Relaxed point defects in NaPr9Si6O24S2 (P3)

Each is one defect in a periodic cell, named by the atoms that it adds and removes. Nearby atoms may have rearranged, and its site needn't be the most stable one. Unless it was free, the lattice is the bulk crystal's, which may come from another functional.

O in place of one Pr atom (Na2O49Pr17S4Si12, charge +3), loosely relaxed in r2SCAN:
84
Lattice="9.8649 0 0 4.9324 8.5432 0 0 0 13.9208" pbc="T T T"
O 7.897 3.727 0.321
O 4.16 0.179 0.425
O 3.118 4.832 0.407
O 11.341 6.769 1.308
O 8.119 6.451 1.405
O 10.213 3.914 1.528
Pr 6.166 5.154 1.541
Pr 6.308 0.607 1.594
O 8.82 1.549 1.627
Pr 2.458 2.803 1.588
Si 8.734 3.159 1.617
Si 12.757 5.978 1.552
O 4.163 6.97 1.631
Si 8.299 8.064 1.704
O 1.991 0.354 1.958
S 5.037 2.895 2.848
O 8.04 3.898 2.91
O 12.438 5.108 2.912
O 9.403 8.056 2.9
Pr 9.815 0.029 3.272
Pr 9.948 5.749 3.311
O 5.838 6.165 3.686
O 7.305 0.539 3.76
O 2.214 2.114 4.3
O 9.494 2.069 4.598
S 3.514 1.317 4.807
Pr 7.279 2.813 4.99
Si 6.699 6.28 5.048
Pr 3.559 5.224 5.094
O 8.232 5.793 5.067
O 11.24 6.919 5.107
O 6.653 8.014 5.096
Si 12.231 8.203 5.139
O 10.85 4.316 5.159
O 13.726 7.532 5.207
Si 10.765 2.717 5.329
O 2.813 0.146 5.813
S 4.342 2.479 6.233
O 5.833 5.515 6.183
O 7.119 0.744 6.317
O 11.045 2.113 6.744
Pr 9.894 5.98 6.807
Na 9.917 0.125 7.062
O 7.62 3.437 7.368
O 2.955 4.951 7.395
O 9.354 8.382 7.61
O 10.076 4.092 8.397
O 8.101 6.311 8.453
O 11.37 6.912 8.495
Pr 6.365 0.763 8.554
Pr 2.273 2.772 8.613
Si 8.714 3.159 8.567
Pr 6.113 5.1 8.574
Si 12.742 6.028 8.625
O 1.893 0.162 8.734
O 4.213 6.924 8.675
Si 8.239 7.949 8.702
O 8.976 1.585 8.77
O 8.05 3.85 9.913
O 12.404 5.108 9.946
O 9.036 8.026 10.136
S 4.929 2.84 10.287
Pr 9.874 5.712 10.275
Pr 0.029 0.028 10.403
O 7.337 0.5 10.697
O 5.763 6.123 10.693
O 1.742 1.958 10.77
Pr 7.466 2.902 12.01
Pr 3.663 5.08 12.016
O 8.151 5.693 12.007
Pr 3.682 0.671 12.081
Si 10.96 2.61 12.119
O 10.735 4.226 12.071
Si 6.638 6.298 12.063
O 10.77 7.142 12.093
Si 12.004 8.214 12.083
O 9.544 1.827 12.276
O 13.411 7.408 12.298
O 6.649 7.902 12.338
O 6.705 0.873 13.147
O 5.807 5.351 13.118
O 2.246 2.301 13.248
Pr 9.785 5.675 13.724
Na 9.824 0.069 13.841

O in place of one Pr atom (Na2O49Pr17S4Si12, charge -1), loosely relaxed in r2SCAN:
84
Lattice="9.8649 0 0 4.9324 8.5432 0 0 0 13.9208" pbc="T T T"
Na 0.014 0.008 0.009
S 4.886 2.845 0.248
O 8.031 3.752 0.312
O 12.456 5.074 0.31
O 9.078 8.186 0.26
Si 12.689 6.009 1.637
O 1.891 0.166 1.711
Pr 6.211 0.684 1.704
O 8.896 1.545 1.668
Pr 2.317 2.76 1.726
Si 8.724 3.142 1.671
O 10.135 4.006 1.733
Pr 6.118 5.059 1.668
O 8.105 6.281 1.661
O 4.175 6.887 1.664
O 11.292 6.866 1.668
Si 8.23 7.932 1.653
O 7.812 3.68 2.921
O 12.612 4.987 2.917
O 9.27 8.219 2.858
Pr 9.829 5.816 3.438
Pr 0.081 0.07 3.454
S 4.717 2.618 3.674
O 7.215 0.546 3.839
O 1.53 2.121 3.771
O 5.708 5.838 3.853
O 4.857 1.696 5.135
O 9.307 1.841 5.121
O 8.099 5.733 5.126
O 6.522 7.961 5.135
Si 10.742 2.626 5.168
Pr 7.271 2.8 5.176
O 10.58 4.264 5.162
Pr 3.636 5.104 5.186
Si 6.581 6.374 5.156
O 11.058 6.927 5.183
O 13.577 7.417 5.193
Si 12.126 8.16 5.185
O 7.067 0.632 6.44
O 5.78 5.663 6.401
O 1.597 2.187 6.522
S 4.681 2.635 6.576
Na 0.218 0.187 6.891
Pr 9.746 5.832 6.86
O 7.797 3.616 7.431
O 2.951 4.896 7.513
O 9.211 8.24 7.514
O 10.136 4.039 8.547
Pr 6.189 0.661 8.578
Pr 2.293 2.709 8.561
Pr 6.082 5.04 8.63
O 11.296 6.811 8.555
O 9.023 1.559 8.722
Si 8.75 3.138 8.674
Si 12.697 5.974 8.736
O 8.087 6.258 8.666
Si 8.209 7.907 8.738
O 1.865 0.122 8.757
O 4.155 6.887 8.785
O 8.044 3.732 10.034
O 12.422 5.092 10.091
O 9.093 8.16 10.11
S 4.903 2.823 10.263
Pr 0.002 0.003 10.386
Pr 9.871 5.675 10.387
O 7.264 0.46 10.726
O 1.709 2.001 10.791
O 5.797 6.005 10.781
Si 10.818 2.548 12.133
O 10.525 4.143 12.12
O 8.179 5.815 12.105
Si 6.662 6.386 12.117
O 10.894 7.01 12.102
Si 12.085 8.113 12.099
Pr 3.627 0.775 12.176
O 9.426 1.711 12.193
Pr 7.369 2.796 12.163
Pr 3.75 5.011 12.173
O 13.52 7.352 12.212
O 6.632 8.008 12.184
O 6.892 0.666 13.272
O 1.964 2.17 13.342
O 5.821 5.685 13.316
Pr 9.857 5.692 13.842

O in place of one Pr atom (Na2O49Pr17S4Si12, charge -3), loosely relaxed in r2SCAN:
84
Lattice="9.8649 0 0 4.9324 8.5432 0 0 0 13.9208" pbc="T T T"
Na 0.025 0.023 0.034
S 4.881 2.789 0.143
O 9.043 8.122 0.205
O 7.997 3.749 0.368
O 12.468 5.015 0.378
O 11.252 6.869 1.618
Si 8.232 7.939 1.631
O 1.868 0.129 1.693
Pr 6.272 0.695 1.726
O 8.823 1.516 1.663
Si 8.729 3.12 1.71
O 10.143 3.971 1.699
Pr 6.115 5.071 1.683
Si 12.642 5.998 1.683
O 8.147 6.282 1.701
O 4.141 6.854 1.667
Pr 2.352 2.75 1.811
O 9.272 8.349 2.794
O 7.887 3.664 3.005
O 12.475 5.074 3.019
S 5.328 2.944 3.468
Pr 9.821 5.79 3.46
Pr 4.966 8.506 3.52
O 1.219 2.099 3.674
O 3.743 2.732 3.775
O 5.822 6.085 3.783
O 7.338 0.398 3.852
O 10.16 4.129 5.135
Si 10.705 2.573 5.177
Pr 3.788 4.786 5.223
O 8.153 5.912 5.156
Si 6.622 6.472 5.18
O 10.942 6.923 5.181
O 13.531 7.186 5.244
Si 12.142 8.018 5.204
O 6.464 8.051 5.3
Pr 7.455 2.744 5.361
O 9.425 1.6 5.462
O 1.946 2.514 6.326
O 5.842 5.619 6.348
O 7.079 0.513 6.45
Pr 9.795 5.765 6.894
Na 4.94 8.473 6.977
S 5.001 2.806 7.082
O 8.018 3.753 7.438
O 12.546 5.045 7.358
O 9.212 8.209 7.52
Pr 2.462 2.742 8.512
Pr 6.157 0.674 8.595
Pr 6.105 4.96 8.616
O 1.861 0.121 8.729
O 8.956 1.535 8.719
Si 8.814 3.13 8.725
O 10.236 3.96 8.688
Si 12.669 5.996 8.676
O 8.105 6.243 8.701
O 11.256 6.828 8.695
O 4.138 6.898 8.693
Si 8.205 7.892 8.734
O 8.034 3.704 10.049
O 12.562 5.014 9.987
O 9.067 8.18 10.119
Pr 9.864 5.675 10.403
Pr 4.942 8.529 10.37
S 4.94 2.808 10.489
O 7.272 0.445 10.754
O 1.728 1.994 10.78
O 5.784 6.012 10.753
Si 10.829 2.535 12.122
O 10.567 4.14 12.115
O 8.162 5.799 12.102
Si 6.639 6.369 12.098
O 10.95 6.95 12.11
Si 12.117 8.081 12.111
Pr 3.606 0.797 12.189
O 9.43 1.711 12.166
Pr 7.332 2.762 12.208
Pr 3.737 4.964 12.189
O 13.554 7.324 12.198
O 6.602 7.989 12.185
O 6.947 0.609 13.305
O 5.809 5.642 13.289
O 1.937 2.147 13.356
Pr 9.847 5.675 13.861

O in place of one Pr atom (Na2O49Pr17S4Si12, charge -5), loosely relaxed in r2SCAN:
84
Lattice="9.8649 0 0 4.9324 8.5432 0 0 0 13.9208" pbc="T T T"
S 4.92 2.908 0.101
Na 9.855 0.128 0.245
O 12.268 5.084 0.246
O 9.174 8.222 0.177
O 8.076 3.996 0.266
O 4.155 6.762 1.338
O 2.002 0.457 1.459
O 8.597 1.696 1.509
Si 8.23 8.094 1.526
Si 8.66 3.279 1.637
Si 12.622 6.035 1.553
O 8.035 6.456 1.587
Pr 6.316 0.808 1.722
Pr 2.396 2.83 1.709
Pr 5.985 5.19 1.729
O 11.265 6.947 1.676
O 10.131 4.014 1.77
O 12.616 5.023 2.822
O 9.234 8.437 2.763
O 7.802 3.884 2.881
S 4.882 2.801 3.39
Pr 9.502 5.934 3.482
O 7.02 0.607 3.947
O 5.657 5.986 3.853
O 1.895 2.207 3.962
O 7.691 7.289 4.42
Pr 3.682 4.888 5.029
Pr 3.546 0.702 5.096
Si 10.871 2.715 5.234
Pr 7.179 2.836 5.247
O 8.126 5.124 5.243
Si 6.681 6.137 5.168
O 10.539 7.289 5.184
Si 11.975 8.12 5.194
O 9.374 2.185 5.285
O 10.946 4.371 5.293
O 13.195 7.095 5.274
O 5.838 4.762 5.905
O 7.153 0.561 6.495
O 1.84 2.027 6.474
O 6.391 6.99 6.573
Na 9.662 0.133 6.756
Pr 9.633 5.732 6.869
S 4.833 2.511 7.097
O 9.069 8.142 7.349
O 7.779 3.712 7.619
O 3.161 4.953 7.571
Pr 5.928 5.266 8.183
O 10.211 3.983 8.505
O 11.236 6.774 8.487
Pr 6.249 0.661 8.608
Pr 2.463 2.774 8.614
O 8.944 1.553 8.698
Si 12.687 6.051 8.716
O 13.898 7.106 8.75
Si 8.201 7.908 8.707
Si 8.785 3.148 8.758
O 8.1 6.264 8.783
O 1.929 0.226 8.856
O 9.211 8.268 9.976
O 12.449 5.188 10.096
O 8.316 3.684 10.223
Pr 9.884 0.073 10.396
Pr 9.898 5.689 10.367
S 4.969 2.917 10.46
O 5.805 6.174 10.644
O 7.316 0.511 10.735
O 1.651 2.106 10.744
O 8.221 5.992 12.015
Si 6.67 6.469 11.998
Si 10.826 2.631 12.126
O 10.496 4.214 12.132
O 10.907 7.066 12.059
Si 12.107 8.155 12.092
Pr 3.678 0.85 12.151
Pr 7.368 2.87 12.235
Pr 3.788 5.04 12.211
O 13.536 7.397 12.215
O 6.642 8.093 12.169
O 9.472 1.75 12.284
O 6.891 0.705 13.247
O 2.077 2.316 13.247
O 5.888 5.662 13.167
Pr 9.839 5.78 13.849

O in place of one Pr atom (Na2O49Pr17S4Si12, charge +2, atomic moments summing to 0.7 μB), loosely relaxed in r2SCAN:
84
Lattice="9.8649 0 0 4.9324 8.5432 0 0 0 13.9208" pbc="T T T"
O 7.855 3.715 0.306
O 9.087 8.407 0.285
O 3.342 4.734 0.525
O 11.402 6.657 1.185
Pr 6.453 0.465 1.546
O 10.16 3.971 1.494
O 8.885 1.535 1.595
Si 8.722 3.135 1.58
Pr 6.087 5.076 1.573
Si 12.8 5.915 1.585
O 8.027 6.393 1.55
Pr 2.346 2.797 1.653
O 4.146 6.979 1.687
Si 8.333 8.013 1.691
O 2.087 0.374 1.987
S 5.048 2.681 2.677
O 9.552 8.013 2.763
O 8.011 3.824 2.886
O 12.402 5.088 2.947
Pr 9.876 5.717 3.345
Pr 4.968 8.46 3.438
O 7.339 0.539 3.754
O 5.663 5.842 3.76
O 2.445 2.331 4.336
O 9.636 2.036 4.61
S 3.858 1.584 4.777
Pr 7.396 2.87 5.004
O 8.088 5.674 5.034
O 3.706 0.2 5.085
Si 6.548 6.281 5.096
O 11.083 6.964 5.102
Si 12.126 8.212 5.135
O 10.814 4.316 5.237
Pr 3.519 5.228 5.161
O 6.392 7.865 5.177
Si 10.909 2.7 5.34
O 13.58 7.497 5.288
O 7.018 0.789 6.286
S 4.567 2.717 6.326
O 5.765 5.489 6.297
O 1.383 2.073 6.737
Pr 9.719 5.998 6.772
Na 0.218 0.06 6.997
O 7.711 3.539 7.331
O 2.997 4.938 7.494
O 9.223 8.415 7.576
O 10.105 4.103 8.409
O 11.296 6.903 8.443
Pr 6.281 0.739 8.506
O 8.052 6.33 8.531
Pr 2.308 2.811 8.64
Si 8.738 3.175 8.556
Pr 6.062 5.099 8.569
O 8.972 1.596 8.712
Si 12.697 6.072 8.651
O 4.142 6.999 8.708
Si 8.187 7.972 8.728
O 1.85 0.184 8.827
O 8.051 3.836 9.905
O 12.356 5.199 10.008
O 9.065 8.084 10.116
S 4.903 2.869 10.331
Pr 9.862 5.723 10.277
Pr 9.844 0.07 10.388
O 7.305 0.506 10.657
O 5.67 6.131 10.703
O 1.727 2.04 10.802
Pr 7.434 2.93 11.994
O 8.091 5.718 11.954
Si 6.583 6.332 12.04
Pr 3.653 0.688 12.074
Pr 3.633 5.123 12.069
O 10.744 7.154 12.061
Si 11.961 8.236 12.05
Si 10.932 2.648 12.164
O 10.722 4.271 12.156
O 9.509 1.864 12.279
O 13.369 7.453 12.332
O 6.608 7.939 12.287
O 6.642 0.905 13.098
O 5.787 5.426 13.145
O 2.194 2.28 13.302
Pr 9.653 5.772 13.729
Na 9.849 0.078 13.88

O in place of one Pr atom (Na2O49Pr17S4Si12, charge -2, atomic moments summing to 0.7 μB), loosely relaxed in r2SCAN:
84
Lattice="9.8649 0 0 4.9324 8.5432 0 0 0 13.9208" pbc="T T T"
S 4.903 2.793 0.039
Na 4.942 8.531 0.025
O 9.058 8.156 0.237
O 7.99 3.711 0.319
O 12.522 5.011 0.351
Si 8.759 3.123 1.647
O 10.173 3.972 1.625
O 8.088 6.24 1.624
O 11.267 6.854 1.584
Si 8.209 7.89 1.631
O 1.872 0.126 1.688
Pr 6.175 0.668 1.682
O 8.886 1.525 1.665
Pr 2.374 2.751 1.709
Pr 6.088 4.989 1.678
Si 12.658 5.993 1.659
O 4.158 6.847 1.708
O 9.252 8.173 2.827
O 7.96 3.731 2.941
O 12.452 5.045 2.978
S 4.87 2.796 3.19
Pr 9.82 5.76 3.412
Pr 0.071 0.045 3.452
O 1.505 2.131 3.716
O 7.23 0.537 3.8
O 5.739 5.847 3.872
Pr 7.334 2.804 5.094
O 10.445 4.205 5.13
Pr 3.693 5.033 5.136
O 8.105 5.757 5.146
O 10.989 6.949 5.125
O 6.537 7.996 5.109
Si 12.094 8.144 5.146
O 9.378 1.732 5.207
Si 10.769 2.595 5.152
Si 6.6 6.408 5.177
O 13.536 7.385 5.176
O 5.041 3.134 5.89
O 6.976 0.646 6.374
O 1.791 2.269 6.441
O 5.776 5.785 6.451
Pr 9.812 5.798 6.84
Na 0.209 0.095 6.867
O 12.538 5.03 7.326
O 7.842 3.627 7.355
S 4.845 2.787 7.465
O 9.235 8.222 7.494
Pr 6.258 0.605 8.598
Pr 2.245 2.713 8.583
Si 8.72 3.12 8.631
O 10.114 4.007 8.568
Pr 6.106 5.063 8.646
O 1.866 0.08 8.737
O 8.987 1.533 8.692
Si 12.641 5.945 8.669
O 8.135 6.24 8.653
O 11.239 6.797 8.662
Si 8.234 7.894 8.711
O 4.099 6.858 8.752
O 7.989 3.695 9.991
O 12.465 4.964 9.977
O 9.082 8.145 10.109
S 4.91 2.781 10.409
Pr 9.839 5.647 10.371
Pr 4.929 8.511 10.378
O 7.296 0.439 10.759
O 1.689 1.941 10.801
O 5.766 6.009 10.789
Si 10.803 2.508 12.138
O 10.526 4.108 12.101
O 8.151 5.801 12.096
Si 6.628 6.368 12.132
O 10.937 6.943 12.084
Si 12.11 8.067 12.112
Pr 3.602 0.751 12.16
O 9.414 1.674 12.191
Pr 7.341 2.739 12.157
Pr 3.734 4.965 12.153
O 13.542 7.307 12.203
O 6.595 7.986 12.203
O 6.929 0.595 13.298
O 1.94 2.137 13.349
O 5.795 5.656 13.322
Pr 9.842 5.671 13.827

O in place of one Pr atom (Na2O49Pr17S4Si12, charge -4, atomic moments summing to 0.8 μB), loosely relaxed in r2SCAN:
84
Lattice="9.8649 0 0 4.9324 8.5432 0 0 0 13.9208" pbc="T T T"
S 4.988 2.881 0.124
O 12.319 5.149 0.223
O 9.239 8.195 0.171
Na 9.841 0.178 0.287
O 8.084 4.033 0.312
O 2.049 0.502 1.368
O 4.187 6.844 1.381
Si 8.255 8.111 1.494
O 8.582 1.75 1.556
Pr 2.435 2.864 1.65
Si 12.677 6.056 1.56
O 8.016 6.482 1.597
Pr 6.346 0.782 1.718
Si 8.685 3.327 1.681
O 10.173 4.041 1.775
Pr 5.98 5.182 1.752
O 11.281 6.893 1.783
O 9.237 8.469 2.742
O 2.953 4.988 2.768
O 7.88 3.985 2.949
S 4.92 2.815 3.4
Pr 9.502 5.926 3.479
O 7.054 0.694 3.935
O 1.88 2.187 3.873
O 5.749 5.762 4.065
O 7.701 7.36 4.407
Pr 3.578 0.818 5.003
Si 10.83 2.715 5.119
O 10.882 4.379 5.097
Pr 3.635 4.94 5.059
O 10.592 7.324 5.102
O 9.33 2.208 5.21
Si 6.804 6.262 5.201
O 13.235 7.179 5.237
Si 12.006 8.194 5.159
Pr 7.169 2.874 5.258
O 8.086 5.197 5.501
O 5.547 4.442 6.256
O 1.772 2.042 6.385
O 7.1 0.601 6.492
O 6.248 6.885 6.576
Na 9.67 0.128 6.758
Pr 9.976 5.847 6.853
S 4.638 2.589 7.032
O 9.105 8.255 7.294
O 12.467 5.045 7.392
O 7.465 3.31 7.818
O 10.038 3.98 8.409
Pr 6.071 5.279 8.362
Pr 6.242 0.846 8.621
Pr 2.266 2.762 8.557
O 8.214 6.272 8.643
Si 8.237 7.936 8.638
O 9.075 1.489 8.748
Si 12.616 6.021 8.694
O 4.101 6.881 8.724
O 11.254 6.937 8.656
O 1.902 0.152 8.777
Si 8.718 3.057 8.803
O 9.176 8.306 9.944
O 12.398 5.047 10.002
O 8.328 3.649 10.272
Pr 0.04 0.011 10.419
S 4.973 2.912 10.448
Pr 9.862 5.688 10.366
O 7.336 0.551 10.744
O 1.575 2.069 10.688
O 5.886 6.163 10.669
O 10.861 7.107 12.014
Pr 3.716 0.785 12.133
Si 10.856 2.632 12.103
O 10.51 4.217 12.118
O 8.24 6.004 12.055
Si 6.684 6.461 12.063
O 13.507 7.298 12.102
Si 12.116 8.13 12.061
Pr 3.779 4.952 12.175
O 6.642 8.087 12.213
Pr 7.412 2.816 12.307
O 9.534 1.735 12.377
O 2.219 2.408 13.134
O 5.867 5.639 13.194
O 6.994 0.627 13.284
Pr 9.871 5.782 13.853

O in place of one Si atom (Na2O49Pr18S4Si11, charge +4), loosely relaxed in r2SCAN:
84
Lattice="9.8649 0 0 4.9324 8.5432 0 0 0 13.9208" pbc="T T T"
O 7.921 3.746 0.301
O 12.639 4.924 0.321
O 9.163 8.384 0.324
O 11.312 6.77 1.51
Pr 6.472 0.511 1.619
O 8.919 1.531 1.649
Si 8.695 3.135 1.597
O 10.154 3.923 1.568
Pr 6.243 5.313 1.599
Si 12.706 5.903 1.618
O 8.303 6.306 1.587
Si 8.302 7.958 1.632
O 1.88 0.031 1.748
Pr 2.22 2.659 1.656
S 4.982 2.849 1.66
O 4.164 6.84 1.79
O 7.946 3.763 2.906
O 12.448 4.958 2.922
O 9.268 8.233 2.929
Pr 9.904 5.561 3.391
Pr 9.837 0.117 3.501
S 4.873 2.872 3.745
O 7.424 0.642 3.796
O 5.567 6.276 3.839
O 1.852 1.742 3.918
O 10.862 7.192 5.01
Pr 3.85 0.388 5.084
O 11.171 4.171 5.107
Pr 3.52 5.247 5.096
O 6.477 6.351 5.053
Si 11.139 2.578 5.191
Pr 7.561 3.057 5.207
O 8.646 5.137 5.243
Si 12.057 8.321 5.157
O 13.47 7.562 5.399
O 6.529 7.74 5.398
O 9.701 1.919 5.494
O 5.847 5.554 6.068
O 6.668 0.869 6.26
O 2.428 2.154 6.437
S 4.08 2.728 6.607
Pr 10.007 5.783 6.85
Na 9.806 0.025 7.096
O 12.43 5.148 7.333
O 9.113 8.225 7.293
O 7.342 3.33 7.645
O 9.989 3.891 8.363
O 8.1 6.255 8.549
O 1.802 0.137 8.63
Pr 6.172 0.836 8.608
Si 12.628 6.093 8.649
Si 8.146 7.914 8.584
Si 8.593 3.059 8.686
Pr 6.076 5.125 8.685
O 4.19 6.83 8.689
O 11.3 7.044 8.663
O 8.858 1.475 8.753
Pr 2.237 2.853 8.823
O 12.35 5.078 9.929
O 9.066 8.24 9.908
O 8.099 3.805 10.066
Pr 9.813 5.725 10.303
Pr 9.832 0.003 10.432
S 4.861 2.892 10.448
O 7.273 0.583 10.728
O 1.683 1.879 10.797
O 5.76 6.091 10.755
O 10.723 4.178 12.045
O 10.741 7.169 12.027
Pr 3.651 0.589 12.074
Pr 7.424 2.863 12.105
Pr 3.622 5.064 12.07
O 8.171 5.851 12.077
Si 6.618 6.34 12.122
Si 11.988 8.221 12.07
Si 10.923 2.559 12.157
O 9.506 1.789 12.319
O 13.388 7.4 12.252
O 6.574 7.951 12.322
O 6.76 0.813 13.217
O 5.785 5.451 13.222
O 2.211 2.216 13.268
Pr 9.903 5.685 13.752
Na 9.874 0.022 13.911

O in place of one Si atom (Na2O49Pr18S4Si11, charge -2), loosely relaxed in r2SCAN:
84
Lattice="9.8649 0 0 4.9324 8.5432 0 0 0 13.9208" pbc="T T T"
O 12.75 5.151 0.429
O 9.051 8.253 0.373
Pr 6.361 4.786 1.502
Pr 2.381 2.898 1.641
O 10.419 4.11 1.607
O 1.811 0.124 1.714
Pr 6.219 0.727 1.723
Si 12.654 6.146 1.718
O 11.179 6.877 1.66
Si 8.182 7.939 1.722
O 8.161 6.296 1.792
O 13.823 7.243 1.771
O 8.078 2.75 1.945
O 8.641 1.434 2.006
O 9.105 8.369 3.004
O 12.556 5.19 3.056
O 8.136 3.581 3.19
Pr 9.94 5.502 3.347
Pr 5.04 8.508 3.448
S 4.942 2.915 3.465
O 5.803 5.996 3.753
O 1.798 1.977 3.856
O 7.004 0.594 4.01
Pr 3.709 0.792 5.149
O 8.168 5.611 5.089
Si 6.692 6.304 5.092
O 9.489 1.682 5.25
Si 10.887 2.505 5.199
O 10.662 4.113 5.198
Pr 3.792 4.995 5.161
O 10.855 6.999 5.2
O 13.511 7.345 5.156
O 6.762 7.928 5.168
Si 12.065 8.085 5.238
Pr 7.343 2.702 5.292
O 5.837 5.701 6.345
O 2.001 2.089 6.424
O 7.084 0.513 6.541
Pr 9.847 5.661 6.865
S 4.941 2.809 7.018
Na 4.926 8.52 6.954
O 12.509 5.058 7.329
O 9.078 8.232 7.279
O 7.989 3.731 7.389
O 1.789 0.057 8.646
Pr 2.484 2.818 8.636
O 10.224 3.938 8.633
Pr 6.12 5.01 8.642
Si 12.643 6.024 8.647
O 8.149 6.262 8.621
O 11.223 6.862 8.64
Si 8.166 7.91 8.602
Pr 6.169 0.715 8.679
O 8.858 1.555 8.725
Si 8.776 3.155 8.706
O 4.125 6.904 8.651
O 9.099 8.318 9.894
O 8.034 3.803 10.019
O 12.527 5.049 9.958
Pr 9.826 0.028 10.354
S 4.932 2.838 10.42
Pr 9.866 5.73 10.399
O 1.723 2.004 10.705
O 7.261 0.473 10.768
O 5.792 6.024 10.79
O 8.212 6.275 12.002
Si 10.887 2.574 12.075
O 10.652 4.19 12.051
Si 6.617 6.53 12.118
O 10.811 7.116 12.101
O 13.496 7.29 12.121
Si 12.094 8.102 12.13
O 6.485 8.155 12.136
Pr 3.655 0.651 12.168
O 9.49 1.755 12.156
Pr 7.365 2.765 12.211
Pr 3.81 4.966 12.193
O 2.074 2.223 13.258
O 7.073 0.595 13.371
O 5.791 5.904 13.368
O 7.907 4.206 13.782
S 4.96 2.769 13.914
Pr 9.763 5.603 13.865
Na 14.739 8.487 13.898

O in place of one Si atom (Na2O49Pr18S4Si11, charge -4), loosely relaxed in r2SCAN:
84
Lattice="9.8649 0 0 4.9324 8.5432 0 0 0 13.9208" pbc="T T T"
S 4.903 2.841 0.041
O 12.525 5.148 0.344
O 9.05 8.292 0.329
Si 12.596 6.152 1.645
O 13.734 7.268 1.578
O 1.81 0.175 1.677
Pr 6.259 0.758 1.707
Pr 2.281 2.918 1.711
Pr 6.569 4.575 1.725
O 8.137 6.323 1.673
O 11.122 6.882 1.662
Si 8.167 7.96 1.665
O 10.298 4.135 1.8
O 8.541 1.508 1.863
O 7.72 2.557 2.504
O 12.619 5.206 2.984
O 9.092 8.31 2.974
Pr 9.871 5.696 3.448
Pr 4.912 8.497 3.365
S 4.799 2.79 3.497
O 5.636 6.116 3.617
O 1.745 1.973 3.853
O 7.107 0.415 3.959
O 7.599 4.775 4.048
Si 6.846 6.21 4.846
O 6.537 7.921 5.009
Pr 7.286 2.687 5.071
Pr 3.897 5.061 5.097
Pr 3.545 0.562 5.181
O 9.407 1.698 5.167
Si 10.814 2.498 5.175
O 10.581 4.104 5.182
O 11.104 6.834 5.249
O 8.466 6.582 5.314
O 13.645 7.381 5.288
Si 12.17 8.041 5.282
O 6.055 5.548 6.16
O 1.862 2.031 6.445
O 7.046 0.515 6.522
Na 0.102 0.022 6.878
Pr 9.909 5.659 6.876
S 4.93 2.827 6.993
O 8.069 3.709 7.296
O 12.55 5.004 7.337
O 9.143 8.379 7.438
Pr 6.184 4.992 8.513
Pr 6.192 0.737 8.643
Pr 2.502 2.785 8.601
Si 8.804 3.114 8.635
Si 12.687 5.998 8.628
O 8.207 6.269 8.621
O 4.187 6.853 8.597
O 11.279 6.858 8.614
O 1.838 0.044 8.694
O 8.923 1.515 8.675
O 10.252 3.902 8.661
Si 8.224 7.911 8.694
O 7.989 3.731 9.92
O 12.551 5.062 9.969
O 9.127 8.248 10.023
Pr 4.935 8.512 10.342
S 4.937 2.843 10.424
Pr 9.912 5.698 10.393
O 7.303 0.37 10.687
O 1.771 1.973 10.732
O 5.832 6.051 10.705
O 10.585 4.121 12.025
O 8.228 6.028 11.989
O 9.473 1.683 12.102
Si 10.859 2.524 12.069
Si 6.665 6.434 12.075
O 10.923 6.977 12.097
O 6.586 8.064 12.146
Si 12.112 8.076 12.09
Pr 3.668 0.757 12.205
Pr 7.385 2.811 12.228
Pr 3.83 4.994 12.218
O 13.559 7.336 12.179
O 6.922 0.636 13.244
O 1.983 2.187 13.306
O 5.85 5.728 13.283
O 8.03 3.997 13.919
Pr 9.793 5.518 13.904
Na 4.976 8.496 13.868

O in place of one Si atom (Na2O49Pr18S4Si11, charge -6), loosely relaxed in r2SCAN:
84
Lattice="9.8649 0 0 4.9324 8.5432 0 0 0 13.9208" pbc="T T T"
Pr 9.79 5.532 0.035
S 4.801 2.889 0.105
O 8.006 4.041 0.074
O 12.35 4.981 0.344
O 9.112 8.196 0.306
O 8.754 0.741 1.478
O 4.315 6.53 1.49
Pr 6.573 0.892 1.612
Si 12.69 5.975 1.633
O 11.378 6.956 1.62
O 1.937 0.199 1.689
Pr 2.169 2.842 1.732
O 8.163 6.333 1.732
Si 8.28 7.969 1.698
Pr 6.409 4.727 1.845
O 10.231 4.164 1.864
O 7.212 2.829 2.657
O 12.519 5.15 3.043
O 9.2 8.287 3.008
Pr 4.874 8.437 3.286
Pr 9.941 5.786 3.447
S 4.511 2.85 3.645
O 1.577 1.909 3.822
O 5.606 6.113 3.797
O 7.194 0.342 3.889
O 7.67 4.949 4.195
Pr 7.215 2.723 4.894
Si 6.905 6.312 4.951
O 6.611 7.994 4.966
Pr 3.576 0.639 5.201
O 9.319 1.709 5.222
Si 10.734 2.474 5.166
O 10.559 4.088 5.161
Pr 3.838 5.144 5.163
O 11.264 6.731 5.262
Si 12.192 8.057 5.268
O 13.685 7.475 5.398
O 8.557 6.734 5.462
O 6.092 5.772 6.302
O 6.817 0.559 6.414
O 1.824 2.036 6.431
Pr 9.938 5.593 6.864
Na 5.167 8.526 6.858
S 4.96 2.978 7.008
O 8.106 3.782 7.284
O 12.514 4.983 7.391
O 4.118 0.141 7.577
Pr 6.231 5.066 8.488
O 11.234 6.887 8.547
Pr 6.201 0.798 8.613
O 8.843 1.527 8.632
Pr 2.526 2.756 8.579
Si 8.787 3.132 8.619
Si 12.651 6.037 8.635
O 8.285 6.348 8.589
O 4.137 6.896 8.57
O 1.798 0.043 8.743
O 10.264 3.859 8.694
Si 8.216 7.976 8.769
O 7.966 3.76 9.894
O 12.501 5.14 10.001
O 9.106 8.255 10.121
Pr 14.767 8.528 10.337
S 4.898 2.895 10.443
Pr 9.941 5.714 10.38
O 7.335 0.171 10.535
O 5.901 6.221 10.532
O 1.734 1.978 10.722
O 8.232 5.943 11.933
O 9.373 1.746 12.014
Si 10.797 2.518 12.05
O 10.568 4.122 12.031
Si 6.689 6.424 11.952
Si 12.09 8.079 12.027
O 10.997 6.884 12.108
O 6.624 8.031 12.192
Pr 3.695 0.809 12.295
Pr 7.314 3.002 12.27
Pr 3.691 5.021 12.281
O 13.555 7.394 12.27
O 6.694 0.751 12.982
O 5.848 5.544 13.007
O 1.888 2.132 13.299
Na 5.088 8.318 13.916
